Relaxed structures: P4/nmm SnO(001) on P3121 Se(10-10)

6 cells of SnO(001) on 4 of Se(10-10), with [1-20] along [1-210]; the film is strained by +4.7% and −4.2% in the plane and +0.6% along its normal. The learned potential PET-MAD placed the film on the substrate, for up to three pairs of terminations. DFT then relaxed up to 6 Å on each side of the interface, with the rest of the substrate held and the rest of the film rigid, and the same atoms of each slab alone.

The interface (60 O, 72 Se and 60 Sn atoms), relaxed in r2SCAN+rVV10:
192
Lattice="-8.6239 0 0 -4.312 -10.0624 0 0 0 60.48" pbc="T T F"
Se -10.334 -5.137 7.409
Se -6.022 -5.137 7.409
Se -6.022 -0.106 7.409
Se -1.71 -0.106 7.409
Se -11.751 -8.465 8.188
Se -7.439 -8.465 8.188
Se -7.439 -3.433 8.188
Se -3.127 -3.433 8.188
Se -10.316 -6.803 9.104
Se -6.005 -6.803 9.104
Se -6.005 -1.772 9.104
Se -1.693 -1.772 9.104
Se -8.168 -5.044 11.288
Se -3.856 -5.044 11.288
Se -8.168 -0.013 11.288
Se -3.856 -0.013 11.288
Se -9.606 -8.385 12.133
Se -5.294 -8.385 12.133
Se -9.606 -3.354 12.133
Se -5.294 -3.354 12.133
Se -8.133 -6.708 12.984
Se -3.821 -6.708 12.984
Se -8.133 -1.677 12.984
Se -3.821 -1.677 12.984
Se -10.289 -5.031 15.016
Se -5.977 -5.031 15.016
Se -5.977 0 15.016
Se -1.665 0 15.016
Se -11.762 -8.385 15.867
Se -7.45 -8.385 15.867
Se -7.45 -3.354 15.867
Se -3.138 -3.354 15.867
Se -10.289 -6.708 16.718
Se -5.977 -6.708 16.718
Se -5.977 -1.677 16.718
Se -1.665 -1.677 16.718
Se -8.133 -5.031 18.751
Se -3.821 -5.031 18.751
Se -8.133 0 18.751
Se -3.821 0 18.751
Se -9.606 -8.385 19.602
Se -5.294 -8.385 19.602
Se -9.606 -3.354 19.602
Se -5.294 -3.354 19.602
Se -8.133 -6.708 20.452
Se -3.821 -6.708 20.452
Se -8.133 -1.677 20.452
Se -3.821 -1.677 20.452
Se -10.289 -5.031 22.485
Se -5.977 -5.031 22.485
Se -5.977 0 22.485
Se -1.665 0 22.485
Se -11.765 -8.379 23.311
Se -7.442 -3.35 23.331
Se -7.441 -8.394 23.382
Se -3.129 -3.353 23.353
Se -10.3 -6.712 24.181
Se -5.989 -6.695 24.208
Se -5.981 -1.666 24.193
Se -1.659 -1.67 24.188
Se -12.416 -9.981 26.197
Se -8.243 -4.949 26.236
Se -3.794 -4.995 26.289
Se -3.81 -0.036 26.415
Se -5.39 -3.407 27.042
Se -9.568 -8.361 27.174
Se -5.223 -8.344 27.17
Se -9.628 -3.265 27.219
Se -8.086 -6.64 27.897
Se -3.789 -6.646 28.001
Se -8.157 -1.548 27.956
Se -4.099 -1.711 28.103
Sn -11.19 -8.9 31.146
Sn -6.158 -7.265 31.175
Sn -9.777 -5.503 31.186
Sn -4.705 -3.861 31.186
Sn -8.289 -2.264 31.228
Sn -3.242 -0.459 31.192
O -9.391 -9.679 32.23
O -7.962 -6.391 32.222
O -1.455 -1.363 32.249
O -4.343 -8.115 32.252
O -2.952 -4.65 32.305
O -6.479 -3.083 32.308
O -10.499 -7.185 32.379
O -5.422 -5.601 32.371
O -3.998 -2.122 32.379
O -7.554 -0.56 32.37
O -6.86 -8.9 32.485
O -9.028 -3.885 32.499
Sn -5.045 -9.76 33.486
Sn -8.691 -8.034 33.471
Sn -3.648 -6.398 33.47
Sn -7.214 -4.759 33.494
Sn -2.213 -2.999 33.505
Sn -5.772 -1.331 33.465
Sn -11.181 -8.9 35.995
Sn -6.15 -7.223 35.995
Sn -9.743 -5.546 35.995
Sn -4.713 -3.869 35.995
Sn -8.306 -2.192 35.995
Sn -3.275 -0.515 35.995
O -9.385 -9.739 37.074
O -4.354 -8.062 37.074
O -7.948 -6.385 37.074
O -2.917 -4.708 37.074
O -6.51 -3.031 37.074
O -1.48 -1.353 37.074
O -6.869 -8.899 37.213
O -10.463 -7.222 37.213
O -5.432 -5.545 37.213
O -9.025 -3.868 37.213
O -3.995 -2.191 37.213
O -7.588 -0.514 37.213
Sn -5.071 -9.739 38.292
Sn -8.664 -8.062 38.292
Sn -3.634 -6.385 38.292
Sn -7.227 -4.708 38.292
Sn -2.196 -3.031 38.292
Sn -5.79 -1.354 38.292
Sn -11.181 -8.9 40.794
Sn -6.15 -7.223 40.794
Sn -9.743 -5.546 40.794
Sn -4.713 -3.869 40.794
Sn -8.306 -2.192 40.794
Sn -3.275 -0.515 40.794
O -9.385 -9.739 41.873
O -4.354 -8.062 41.873
O -7.948 -6.385 41.873
O -2.917 -4.708 41.873
O -6.51 -3.031 41.873
O -1.48 -1.353 41.873
O -6.869 -8.899 42.013
O -10.463 -7.222 42.013
O -5.432 -5.545 42.013
O -9.025 -3.868 42.013
O -3.995 -2.191 42.013
O -7.588 -0.514 42.013
Sn -5.071 -9.739 43.091
Sn -8.664 -8.062 43.091
Sn -3.634 -6.385 43.091
Sn -7.227 -4.708 43.091
Sn -2.196 -3.031 43.091
Sn -5.79 -1.354 43.091
Sn -11.181 -8.9 45.594
Sn -6.15 -7.223 45.594
Sn -9.743 -5.546 45.594
Sn -4.713 -3.869 45.594
Sn -8.306 -2.192 45.594
Sn -3.275 -0.515 45.594
O -9.385 -9.739 46.672
O -4.354 -8.062 46.672
O -7.948 -6.385 46.672
O -2.917 -4.708 46.672
O -6.51 -3.031 46.672
O -1.48 -1.353 46.672
O -6.869 -8.899 46.812
O -10.463 -7.222 46.812
O -5.432 -5.545 46.812
O -9.025 -3.868 46.812
O -3.995 -2.191 46.812
O -7.588 -0.514 46.812
Sn -5.071 -9.739 47.891
Sn -8.664 -8.062 47.891
Sn -3.634 -6.385 47.891
Sn -7.227 -4.708 47.891
Sn -2.196 -3.031 47.891
Sn -5.79 -1.354 47.891
Sn -11.18 -8.907 50.586
Sn -6.15 -7.23 50.586
Sn -9.743 -5.553 50.586
Sn -4.713 -3.876 50.586
Sn -8.306 -2.199 50.586
Sn -3.275 -0.522 50.586
O -9.386 -9.745 51.659
O -4.355 -8.068 51.659
O -7.949 -6.391 51.659
O -2.918 -4.714 51.659
O -6.511 -3.037 51.659
O -1.481 -1.36 51.659
O -6.871 -8.907 51.813
O -10.464 -7.23 51.813
O -5.433 -5.553 51.813
O -9.027 -3.876 51.813
O -3.996 -2.199 51.813
O -7.589 -0.521 51.813
Sn -5.071 -9.746 52.892
Sn -8.664 -8.069 52.892
Sn -3.634 -6.391 52.892
Sn -7.227 -4.714 52.892
Sn -2.196 -3.037 52.892
Sn -5.79 -1.36 52.892

The strained slab of P4/nmm SnO(001) alone (60 O and 60 Sn atoms), relaxed in r2SCAN+rVV10:
120
Lattice="-8.6239 0 0 -4.312 -10.0624 0 0 0 35.84" pbc="T T F"
Sn -11.176 -8.915 7.054
Sn -6.146 -7.238 7.054
Sn -9.739 -5.561 7.053
Sn -4.708 -3.884 7.053
Sn -8.302 -2.207 7.053
Sn -3.271 -0.53 7.053
O -9.38 -9.753 8.129
O -4.349 -8.076 8.129
O -7.942 -6.4 8.129
O -2.912 -4.722 8.129
O -6.505 -3.045 8.129
O -1.474 -1.368 8.129
O -6.864 -8.915 8.284
O -10.458 -7.238 8.284
O -5.427 -5.561 8.284
O -9.02 -3.884 8.284
O -3.99 -2.207 8.284
O -7.583 -0.53 8.284
Sn -5.068 -9.754 9.356
Sn -8.661 -8.077 9.357
Sn -3.631 -6.399 9.357
Sn -7.224 -4.722 9.356
Sn -2.193 -3.045 9.356
Sn -5.787 -1.368 9.356
Sn -11.172 -8.921 11.967
Sn -6.141 -7.244 11.967
Sn -9.735 -5.567 11.967
Sn -4.704 -3.89 11.967
Sn -8.297 -2.213 11.967
Sn -3.267 -0.536 11.967
O -9.376 -9.76 13.046
O -4.346 -8.083 13.046
O -7.939 -6.406 13.046
O -2.908 -4.729 13.046
O -6.502 -3.052 13.046
O -1.471 -1.375 13.046
O -6.861 -8.92 13.185
O -10.454 -7.243 13.185
O -5.423 -5.566 13.185
O -9.017 -3.889 13.185
O -3.986 -2.212 13.185
O -7.579 -0.535 13.185
Sn -5.062 -9.76 14.264
Sn -8.656 -8.083 14.264
Sn -3.625 -6.406 14.264
Sn -7.218 -4.729 14.264
Sn -2.188 -3.052 14.264
Sn -5.781 -1.375 14.264
Sn -11.172 -8.921 16.766
Sn -6.141 -7.244 16.766
Sn -9.735 -5.567 16.766
Sn -4.704 -3.89 16.766
Sn -8.297 -2.213 16.766
Sn -3.267 -0.536 16.766
O -9.376 -9.76 17.845
O -4.346 -8.083 17.845
O -7.939 -6.406 17.845
O -2.908 -4.729 17.845
O -6.502 -3.052 17.845
O -1.471 -1.375 17.845
O -6.861 -8.92 17.985
O -10.454 -7.243 17.985
O -5.423 -5.566 17.985
O -9.017 -3.889 17.985
O -3.986 -2.212 17.985
O -7.579 -0.535 17.985
Sn -5.062 -9.76 19.063
Sn -8.656 -8.083 19.063
Sn -3.625 -6.406 19.063
Sn -7.218 -4.729 19.063
Sn -2.188 -3.052 19.063
Sn -5.781 -1.375 19.063
Sn -11.172 -8.921 21.566
Sn -6.141 -7.244 21.566
Sn -9.735 -5.567 21.566
Sn -4.704 -3.89 21.566
Sn -8.297 -2.213 21.566
Sn -3.267 -0.536 21.566
O -9.376 -9.76 22.645
O -4.346 -8.083 22.645
O -7.939 -6.406 22.645
O -2.908 -4.729 22.645
O -6.502 -3.052 22.645
O -1.471 -1.375 22.645
O -6.861 -8.92 22.784
O -10.454 -7.243 22.784
O -5.423 -5.566 22.784
O -9.017 -3.889 22.784
O -3.986 -2.212 22.784
O -7.579 -0.535 22.784
Sn -5.062 -9.76 23.863
Sn -8.656 -8.083 23.863
Sn -3.625 -6.406 23.863
Sn -7.218 -4.729 23.863
Sn -2.188 -3.052 23.863
Sn -5.781 -1.375 23.863
Sn -11.172 -8.928 26.558
Sn -6.141 -7.251 26.558
Sn -9.734 -5.574 26.558
Sn -4.704 -3.897 26.558
Sn -8.297 -2.22 26.558
Sn -3.266 -0.543 26.558
O -9.377 -9.766 27.631
O -4.347 -8.089 27.631
O -7.94 -6.412 27.631
O -2.909 -4.735 27.631
O -6.503 -3.058 27.631
O -1.472 -1.381 27.631
O -6.862 -8.928 27.785
O -10.455 -7.251 27.785
O -5.425 -5.574 27.785
O -9.018 -3.897 27.785
O -3.987 -2.22 27.785
O -7.581 -0.542 27.785
Sn -5.062 -9.767 28.864
Sn -8.656 -8.09 28.864
Sn -3.625 -6.412 28.864
Sn -7.218 -4.735 28.864
Sn -2.188 -3.058 28.864
Sn -5.781 -1.381 28.864
